Relaxed point defects in Zr3Os3BP2 (P-62m)

Each is one defect in a periodic cell, named by the atoms that it adds and removes. Nearby atoms may have rearranged, and its site needn't be the most stable one. Unless it was free, the lattice is the bulk crystal's, which may come from another functional.

One interstitial H atom (B2HOs6P4Zr6), relaxed in PBEsol with the lattice free:
19
Lattice="6.4412 0.029 -0.0488 3.1956 -5.5936 0.0349 0.054 0.0761 -7.2805" pbc="T T T"
Os 4.141 -4.067 -5.774
Os 8.274 -5.427 -5.527
P 6.576 -3.587 -5.546
P 3.339 -1.714 -5.546
Os 0.887 -1.187 -5.391
H 4.14 -4.062 -4.052
Zr 5.866 -5.489 -3.687
Zr 2.041 -3.324 -3.68
Zr 5.186 -2.21 -3.724
B 6.317 -0.006 -3.556
P 6.506 -3.672 -1.885
P 3.28 -1.81 -1.881
Os 0.838 -1.306 -1.946
Os 8.151 -5.544 -1.771
Os 4.012 -4.234 -1.793
Zr 5.251 -2.174 -0.086
B 0.109 -0.045 -0.053
Zr 5.867 -5.578 -0.045
Zr 1.946 -3.255 -0.039
